Relaxed structures from a DFT study of these cases:
- the reaction O-[C4H12NSi]* + HfCl4 → O-HfCl3* + [C4H12NSi]Cl at a full inhibitor layer of bis(dimethylamino)dimethylsilane (bound by SiMe2(NMe2)2 + H* → SiC4H12N* + C2H7N; 0.7 per nm²) on methylated amorphous SiO2 (a model of SiOCH), with 2.8 Si-CH3 and 1.4 OH per nm²
- the reaction O-H* + HfCl4 → O-HfCl3* + HCl at a full inhibitor layer of bis(dimethylamino)dimethylsilane (bound by SiMe2(NMe2)2 + H* → SiC4H12N* + C2H7N; 0.7 per nm²) on methylated amorphous SiO2 (a model of SiOCH), with 2.8 Si-CH3 and 1.4 OH per nm²
- HfCl4 adsorbed on a full inhibitor layer of bis(dimethylamino)dimethylsilane (bound by SiMe2(NMe2)2 + H* → SiC4H12N* + C2H7N; 0.7 per nm²) on methylated amorphous SiO2 (a model of SiOCH), with 2.8 Si-CH3 and 1.4 OH per nm²

They can include metastable forms and reference structures, such as a clean host or a free molecule. Learned potentials proposed many of the starting structures, and made any amorphous part.

A slab (C8Cl4H31HfNO56Si30), relaxed in r2SCAN+rVV10 with the first 34 atoms held:
131
Lattice="12.0481 0 0 -0.1842 12.0409 0 0 0 27.5" pbc="T T F"
H 6.495 8.504 6
H 1.397 2.37 6.221
H 5.891 4.253 6.189
H 11.44 11.547 6.235
O 0.269 11.591 6.618
O 0.771 2.226 6.933
O 8.161 3.645 7.092
H 10.633 4.226 7.212
Si 6.606 3.958 7.436
Si 6.571 8.685 7.449
Si 0.771 0.764 7.654
O 7.192 10.182 7.743
H 2.94 4.14 7.884
Si 9.444 3.98 8.027
O 5.941 2.668 8.148
O 7.549 7.546 8.092
O 5.076 8.57 8.086
O 2.237 0.405 8.21
O 6.488 5.182 8.481
O 9.145 0.083 8.704
O 11.695 0.874 8.784
O 9.067 5.368 8.81
O 3.884 10.753 8.875
O 9.703 2.679 8.951
Si 7.654 6.183 8.968
Si 7.948 10.878 9
Si 3.326 0.06 9.347
Si 10.2 1.178 9.301
Si 4.285 9.267 9.312
O 8.806 9.659 9.647
O 2.968 8.441 9.835
O 6.863 11.426 10.101
O 5.329 9.28 10.562
O 2.308 11.819 10.685
Si 3.013 4.298 9.333
O 3.009 5.892 9.48
O 4.475 1.164 9.664
Si 5.369 2.516 9.671
O 4.381 3.744 9.992
O 1.799 3.594 10.149
O 7.299 6.466 10.516
Si 2.847 7.027 10.588
O 6.54 2.643 10.811
O 10.334 1.084 10.902
Si 9.21 9.47 11.207
O 1.407 6.797 11.303
O 10.704 9.989 11.445
O 11.734 3.257 11.563
O 4.13 7.042 11.594
Si 1.305 3.315 11.669
O 9.01 7.961 11.724
Si 7.106 11.466 11.714
Si 10.481 2.317 11.939
O 9.059 3.151 11.88
Si 4.962 8.415 11.923
O 7.942 0.852 12.033
Si 7.59 2.415 12.032
Si 7.656 7.097 11.955
Si 2.01 0.296 12.133
O 8.202 10.361 12.092
O 1.975 1.93 12.217
O 0.321 11.822 12.316
O 6.403 7.988 12.519
O 1.706 4.576 12.639
Si 11.463 10.57 12.745
Si 1.173 6.121 12.767
O 5.888 11.268 12.757
O 3.975 9.27 12.87
O 7.938 5.968 13.051
O 0.327 9.335 13.238
O 2.743 11.635 13.268
O 10.782 1.77 13.418
O 11.725 6.107 13.39
O 7.092 2.748 13.54
H 9.241 3.943 13.668
O 1.956 7.168 13.752
O 10.414 11.175 13.839
Si 3.358 10.298 13.966
H 3.326 3.738 14.329
Si 1.158 8.484 14.341
Si 5.978 11.247 14.425
Si 10.307 0.621 14.455
H 5.033 4.163 14.524
O 9.223 4.312 14.562
Si 8.52 5.789 14.565
O 8.754 0.919 14.743
H 8.266 10.306 14.696
H 6.995 9.097 14.816
O 6.221 0.737 14.942
Si 7.412 1.839 14.897
Si 11.284 6.521 14.944
O 9.702 6.877 14.875
O 2.273 9.511 14.887
H 4.468 2.548 14.97
C 4.204 3.607 14.972
O 4.534 10.732 14.957
C 7.268 10.12 15.081
O 0.067 7.884 15.369
H 6.4 5.306 15.72
O 11.135 0.747 15.825
H 2.673 5.682 15.755
C 7.22 6.01 15.84
H 6.818 7.024 15.782
H 11.272 4.257 15.904
H 4.372 6.09 15.928
C 11.699 5.221 16.17
H 7.292 10.198 16.171
N 3.942 4.075 16.332
H 0.731 5.106 16.263
Cl 1.572 2.124 16.411
C 3.568 5.484 16.354
C 7.421 2.718 16.504
H 8.287 3.365 16.62
H 6.511 3.294 16.674
H 4.74 1.047 16.838
H 7.637 5.879 16.84
H 11.318 5.506 17.154
H 7.472 1.938 17.269
Si 3.292 2.958 17.445
H 3.393 5.827 17.372
Hf 11.551 0.755 17.694
C 4.343 1.479 17.758
H 3.749 0.713 18.26
H 5.182 1.745 18.405
Cl 9.474 11.623 18.4
Cl 1.004 11.368 18.461
H 1.858 4.488 18.767
Cl 11.194 2.753 18.861
C 2.659 3.777 18.974
H 3.471 4.302 19.483
H 2.264 3.025 19.659

A slab (C4Cl3H19HfO56Si29), relaxed in r2SCAN+rVV10 with the first 34 atoms held:
112
Lattice="12.0481 0 0 -0.1842 12.0409 0 0 0 27.5" pbc="T T F"
H 6.495 8.504 6
H 1.397 2.37 6.221
H 5.891 4.253 6.189
H 11.44 11.547 6.235
O 0.269 11.591 6.618
O 0.771 2.226 6.933
O 8.161 3.645 7.092
H 10.633 4.226 7.212
Si 6.606 3.958 7.436
Si 6.571 8.685 7.449
Si 0.771 0.764 7.654
O 7.192 10.182 7.743
H 2.94 4.14 7.884
Si 9.444 3.98 8.027
O 5.941 2.668 8.148
O 7.549 7.546 8.092
O 5.076 8.57 8.086
O 2.237 0.405 8.21
O 6.488 5.182 8.481
O 9.145 0.083 8.704
O 11.695 0.874 8.784
O 9.067 5.368 8.81
O 3.884 10.753 8.875
O 9.703 2.679 8.951
Si 7.654 6.183 8.968
Si 7.948 10.878 9
Si 3.326 0.06 9.347
Si 10.2 1.178 9.301
Si 4.285 9.267 9.312
O 8.806 9.659 9.647
O 2.968 8.441 9.835
O 6.863 11.426 10.101
O 5.329 9.28 10.562
O 2.308 11.819 10.685
Si 3.018 4.3 9.33
O 3.016 5.894 9.466
O 4.472 1.164 9.661
Si 5.366 2.513 9.669
O 4.385 3.745 9.99
O 1.804 3.602 10.15
O 7.31 6.462 10.517
Si 2.851 7.023 10.579
O 6.534 2.619 10.81
O 10.327 1.091 10.904
Si 9.203 9.482 11.212
O 1.408 6.789 11.286
O 11.728 3.271 11.537
O 10.681 10.035 11.478
O 4.137 7.031 11.581
Si 1.301 3.319 11.666
O 9.023 7.969 11.718
Si 7.093 11.466 11.715
Si 10.465 2.347 11.916
O 9.035 3.16 11.863
Si 4.971 8.4 11.918
Si 7.577 2.41 12.037
Si 7.679 7.09 11.953
Si 2.009 0.294 12.134
O 7.939 0.845 12.069
O 8.177 10.351 12.097
O 1.962 1.928 12.209
O 0.32 11.83 12.353
O 6.412 7.963 12.515
O 1.688 4.576 12.645
O 5.864 11.267 12.743
Si 1.158 6.124 12.752
Si 11.429 10.605 12.789
O 3.981 9.246 12.869
O 8.012 5.966 13.037
O 0.248 9.351 13.313
O 2.745 11.614 13.254
O 10.756 1.832 13.409
O 11.698 6.127 13.356
O 7.074 2.758 13.539
H 9.197 3.888 13.747
O 1.93 7.177 13.736
O 10.387 11.25 13.877
Si 3.358 10.278 13.957
Si 1.131 8.475 14.358
Si 5.964 11.245 14.41
Si 10.306 0.709 14.475
O 9.154 4.272 14.633
Si 8.501 5.773 14.582
H 7.089 9.121 14.666
H 8.281 10.408 14.754
O 6.232 0.725 14.929
O 8.782 1.032 14.864
Si 7.369 1.874 14.917
Si 11.309 6.468 14.941
O 2.26 9.504 14.874
O 9.718 6.796 14.968
C 7.273 10.127 15.046
O 4.532 10.712 14.951
H 6.234 5.458 15.446
O 0.071 7.835 15.398
H 11.381 4.155 15.736
C 7.095 6.066 15.725
H 6.798 7.115 15.664
O 11.243 0.873 15.79
Cl 2.44 1.946 15.836
H 0.883 4.985 15.997
C 11.844 5.094 16.04
H 7.215 10.098 16.137
C 7.2 2.781 16.5
H 6.271 3.35 16.529
H 8.035 3.443 16.71
H 7.352 5.855 16.764
Hf 0.648 1.047 16.995
H 11.575 5.293 17.08
H 7.143 2.026 17.288
Cl 0.987 10.974 17.764
Cl 0.007 2.412 18.756
